Relaxed point defects in BaIrO3 (C2/m)

Each is one defect in a periodic cell, named by the atoms that it adds and removes. Nearby atoms may have rearranged, and its site needn't be the most stable one. Unless it was free, the lattice is the bulk crystal's, which may come from another functional.

One O vacancy (Ba18Ir18O53, net moment 0.1 μB), relaxed in r2SCAN:
89
Lattice="1.5677 -8.6268 14.4989 -6.6156 17.2536 -14.5118 3.1354 -34.5073 28.9978" pbc="T T T"
O -4.122 10.15 -8.393
Ba -4.994 8.643 -6.206
Ir -3.153 5.767 -4.735
O -3.781 4.25 -3.573
O -3.786 7.09 -3.384
Ir -4.841 8.624 -2.562
O -3.391 2.914 -1.15
Ba -3.328 5.746 -1.094
O -1.69 0.036 1.111
O -4.352 1.534 1.305
O -4.334 4.219 1.338
O -4.323 -1.533 1.382
O -1.338 -1.486 3.388
Ba -3.606 -0.045 3.628
O -3.797 -3.067 3.904
O -3.778 2.664 3.865
Ir -1.909 -2.892 4.716
O -0.247 -2.818 5.866
O -2.616 -1.486 5.976
Ba -0.127 -5.737 6.138
O -2.574 -4.242 6.081
Ir -1.743 -2.819 7.248
Ir -1.775 -8.593 7.252
Ba -3.309 -5.697 8.314
O -0.921 -9.989 8.433
O -0.874 -4.214 8.421
O -0.911 -7.222 8.492
O -3.284 -8.562 8.633
O -3.247 -2.84 8.624
Ir -1.6 -8.624 9.776
O 0.294 -8.773 10.579
Ba 0.083 -11.511 10.879
Ba 0.113 -5.738 10.878
O -2.24 -10.086 10.994
O -2.159 -7.233 11.094
O -2.233 -12.999 11.188
Ir -3.281 -5.773 11.931
Ir -3.277 -11.501 11.996
O 0.831 -13.04 13.114
O 0.826 -9.931 13.148
O 0.867 -7.244 13.112
Ba -1.755 -14.369 13.438
O -1.809 -11.467 13.406
Ba -1.733 -8.622 13.403
Ir 1.546 -14.358 14.491
Ba -0.196 -17.263 15.604
O -0.136 -14.349 15.625
Ba -0.188 -11.502 15.606
O -2.799 -18.588 15.795
O -2.756 -15.903 15.84
O -2.783 -12.85 15.833
Ir 1.35 -20.159 17.043
Ir 1.358 -14.401 17.016
O 0.254 -15.872 17.902
Ba -2.023 -20.157 18.103
O 0.358 -18.758 18.08
Ba -2.014 -14.41 18.128
O 0.374 -12.999 18.068
O -2.209 -17.434 18.363
Ir -0.343 -17.273 19.223
O 1.301 -22.986 20.4
O -1.03 -21.664 20.4
O 1.309 -17.223 20.389
O -1.052 -15.864 20.482
O -1.045 -18.624 20.567
Ba 1.423 -20.133 20.67
Ir -0.144 -22.996 21.848
Ba -1.815 -20.1 22.817
O 0.639 -27.284 22.989
O 0.647 -21.591 23.072
O -1.651 -22.933 23.185
Ir 0.022 -23.062 24.26
O 1.873 -28.79 25.109
O 1.866 -23.221 25.059
O -0.664 -24.596 25.298
Ba 1.683 -25.964 25.467
O 2.387 -30.063 27.691
O 2.407 -27.379 27.697
O 2.403 -24.331 27.652
O -0.227 -25.834 27.843
Ir 3.129 -34.469 28.977
Ir 3.119 -28.729 29.032
Ba 1.371 -31.633 30.088
O 1.428 -28.727 30.145
Ir 2.919 -34.522 31.513
O 1.799 -30.273 32.365
O 1.97 -33.142 32.593
Ir 1.234 -31.666 33.705
Ba 2.996 -34.498 35.098
